Relaxed structures from a DFT study of these cases:
- butyl(dimethylamino)dimethylsilane adsorbed on methylated amorphous SiO2 (a model of SiOCH), with 2.8 Si-CH3 and 1.4 OH per nm²
- the reaction O-H* + SiMe2(nBu)(NMe2) → O-SiMe2(nBu)* + HNMe2 (SiMe2(nBu)(NMe2) = butyl(dimethylamino)dimethylsilane) on methylated amorphous SiO2 (a model of SiOCH), with 2.8 Si-CH3 and 1.4 OH per nm²

They can include metastable forms and reference structures, such as a clean host or a free molecule. Learned potentials proposed many of the starting structures, and made any amorphous part.

A slab (C10H34O56Si30), relaxed in r2SCAN+rVV10 with the first 34 atoms held:
130
Lattice="12.0481 0 0 -0.1842 12.0409 0 0 0 35" pbc="T T F"
H 6.495 8.504 6
H 1.397 2.37 6.221
H 5.891 4.253 6.189
H 11.44 11.547 6.236
O 0.269 11.59 6.618
O 0.771 2.226 6.933
O 8.161 3.645 7.092
H 10.634 4.226 7.212
Si 6.606 3.958 7.436
Si 6.571 8.685 7.449
Si 0.771 0.764 7.654
O 7.192 10.182 7.744
H 2.94 4.14 7.884
Si 9.444 3.98 8.027
O 5.941 2.668 8.148
O 7.549 7.546 8.092
O 5.076 8.57 8.086
O 2.237 0.405 8.21
O 6.488 5.182 8.481
O 9.145 0.083 8.704
O 11.695 0.874 8.784
O 9.067 5.368 8.81
O 3.884 10.753 8.875
O 9.703 2.679 8.951
Si 7.654 6.183 8.968
Si 7.948 10.878 9
Si 3.326 0.06 9.346
Si 10.2 1.178 9.301
Si 4.285 9.267 9.312
O 8.806 9.659 9.647
O 2.968 8.441 9.835
O 6.863 11.426 10.101
O 5.329 9.28 10.562
O 2.308 11.819 10.685
Si 3.012 4.295 9.33
O 3 5.889 9.472
O 4.472 1.165 9.663
Si 5.366 2.516 9.67
O 4.382 3.747 9.989
O 1.801 3.582 10.142
O 7.308 6.462 10.517
Si 2.846 7.024 10.58
O 6.535 2.635 10.809
O 10.321 1.083 10.903
Si 9.201 9.483 11.214
O 1.401 6.801 11.287
O 11.724 3.253 11.534
O 10.679 10.028 11.489
O 4.134 7.029 11.579
Si 1.294 3.308 11.658
O 9.017 7.969 11.721
Si 7.091 11.468 11.714
Si 10.466 2.327 11.93
O 9.041 3.154 11.877
Si 4.968 8.398 11.916
Si 7.575 2.415 12.037
Si 7.673 7.091 11.953
Si 2.005 0.291 12.132
O 7.927 0.851 12.055
O 8.177 10.355 12.098
O 1.967 1.927 12.219
O 0.315 11.83 12.333
O 6.407 7.965 12.516
O 1.678 4.576 12.624
Si 1.152 6.123 12.746
O 5.863 11.265 12.745
Si 11.436 10.604 12.793
O 3.977 9.244 12.868
O 7.994 5.967 13.042
O 0.279 9.352 13.291
O 2.736 11.609 13.257
O 10.772 1.812 13.416
O 11.696 6.123 13.357
O 7.064 2.76 13.538
H 9.215 3.897 13.742
O 1.933 7.163 13.739
O 10.42 11.238 13.904
Si 3.357 10.274 13.957
Si 1.14 8.471 14.346
Si 5.966 11.244 14.411
Si 10.321 0.703 14.507
H 3.091 4.15 14.582
O 9.166 4.283 14.627
Si 8.501 5.777 14.581
H 7.06 9.108 14.696
H 8.276 10.378 14.733
O 8.761 0.99 14.793
H 3.642 1.669 14.777
H 4.806 3.834 14.771
O 6.227 0.724 14.932
Si 7.38 1.859 14.902
Si 11.3 6.477 14.937
O 2.268 9.493 14.883
O 4.53 10.715 14.95
O 9.712 6.815 14.953
C 7.269 10.119 15.05
C 3.838 3.755 15.272
H 1.392 2.458 15.422
O 0.067 7.846 15.383
H 6.232 5.499 15.478
C 3.519 2.316 15.65
H 6.86 7.126 15.749
H 2.013 0.022 15.811
O 11.152 0.921 15.844
H 11.436 4.16 15.757
C 7.121 6.065 15.756
H 0.871 5.074 16.093
C 11.828 5.128 16.068
H 7.23 10.115 16.142
C 2.107 2.147 16.194
H 3.855 4.405 16.153
H 4.238 1.947 16.39
C 7.285 2.757 16.499
H 6.416 3.413 16.549
C 1.797 0.712 16.636
H 8.182 3.335 16.703
H 11.619 10.081 16.651
H 7.398 5.802 16.778
H 1.957 2.834 17.036
Si 0.021 0.458 17.138
H 11.486 5.33 17.087
H 7.17 1.998 17.277
H 2.47 0.413 17.449
C 11.501 10.721 17.528
H 10.471 10.612 17.877
H 11.775 2.622 18.3
H 0.111 10.33 18.308
C 11.589 1.575 18.549
H 10.526 1.471 18.782
H 0.107 1.339 19.453

A slab (C10H34O56Si30), relaxed in r2SCAN+rVV10 with the first 34 atoms held:
130
Lattice="12.0481 0 0 -0.1842 12.0409 0 0 0 35" pbc="T T F"
H 6.495 8.504 6
H 1.397 2.37 6.221
H 5.891 4.253 6.189
H 11.44 11.547 6.236
O 0.269 11.59 6.618
O 0.771 2.226 6.933
O 8.161 3.645 7.092
H 10.634 4.226 7.212
Si 6.606 3.958 7.436
Si 6.571 8.685 7.449
Si 0.771 0.764 7.654
O 7.192 10.182 7.744
H 2.94 4.14 7.884
Si 9.444 3.98 8.027
O 5.941 2.668 8.148
O 7.549 7.546 8.092
O 5.076 8.57 8.086
O 2.237 0.405 8.21
O 6.488 5.182 8.481
O 9.145 0.083 8.704
O 11.695 0.874 8.784
O 9.067 5.368 8.81
O 3.884 10.753 8.875
O 9.703 2.679 8.951
Si 7.654 6.183 8.968
Si 7.948 10.878 9
Si 3.326 0.06 9.346
Si 10.2 1.178 9.301
Si 4.285 9.267 9.312
O 8.806 9.659 9.647
O 2.968 8.441 9.835
O 6.863 11.426 10.101
O 5.329 9.28 10.562
O 2.308 11.819 10.685
Si 3.013 4.296 9.33
O 3.002 5.89 9.474
O 4.473 1.165 9.663
Si 5.366 2.516 9.671
O 4.382 3.747 9.99
O 1.8 3.586 10.144
O 7.307 6.463 10.517
Si 2.846 7.025 10.582
O 6.533 2.633 10.813
O 10.321 1.082 10.903
Si 9.203 9.48 11.212
O 1.402 6.804 11.292
O 11.724 3.253 11.535
O 10.684 10.022 11.477
O 4.132 7.033 11.584
Si 1.293 3.311 11.659
O 9.017 7.967 11.721
Si 7.094 11.467 11.714
Si 10.466 2.325 11.929
O 9.041 3.154 11.873
Si 4.967 8.401 11.918
Si 7.578 2.414 12.039
Si 7.672 7.092 11.954
Si 2.004 0.295 12.132
O 7.93 0.849 12.056
O 8.181 10.355 12.097
O 1.967 1.93 12.219
O 0.314 11.833 12.327
O 6.407 7.967 12.517
O 1.675 4.578 12.627
O 5.867 11.264 12.747
Si 1.151 6.125 12.751
Si 11.441 10.6 12.78
O 3.975 9.248 12.869
O 7.992 5.967 13.043
O 0.292 9.352 13.273
O 2.734 11.616 13.26
O 10.769 1.807 13.413
O 11.694 6.13 13.359
O 7.078 2.755 13.545
H 9.218 3.898 13.739
O 1.933 7.164 13.744
O 10.416 11.226 13.886
Si 3.356 10.28 13.957
Si 1.141 8.477 14.343
Si 5.969 11.242 14.413
Si 10.33 0.688 14.499
H 3.118 4.026 14.519
O 9.177 4.287 14.623
Si 8.502 5.777 14.58
H 7.043 9.099 14.717
H 8.273 10.356 14.718
O 8.774 0.977 14.805
H 4.828 3.74 14.783
O 6.236 0.721 14.936
H 3.668 1.574 14.918
Si 7.395 1.851 14.908
Si 11.297 6.49 14.937
O 2.267 9.498 14.883
O 4.53 10.72 14.95
O 9.708 6.82 14.954
C 7.268 10.113 15.052
C 3.847 3.692 15.26
H 1.404 2.406 15.445
O 0.06 7.864 15.378
H 6.234 5.485 15.475
C 3.523 2.283 15.737
O 11.191 0.888 15.818
H 11.405 4.187 15.801
C 7.121 6.053 15.758
H 6.857 7.113 15.758
H 1.865 12.039 16.033
H 3.832 4.408 16.087
H 0.875 5.067 16.057
C 11.834 5.15 16.075
H 7.243 10.126 16.145
C 2.098 2.149 16.256
H 4.225 1.974 16.52
C 7.306 2.75 16.504
H 6.433 3.4 16.561
H 8.202 3.333 16.701
C 1.776 0.748 16.787
H 7.399 5.783 16.777
H 11.741 10.088 16.887
H 1.924 2.893 17.045
H 11.54 5.385 17.101
Si 12.021 0.509 17.193
H 7.201 1.99 17.283
H 2.399 0.523 17.661
C 11.442 10.795 17.664
H 10.37 10.667 17.832
H 11.641 2.734 18.197
C 11.441 1.704 18.499
H -0.091 10.508 18.585
H 10.364 1.608 18.661
H 11.94 1.531 19.456
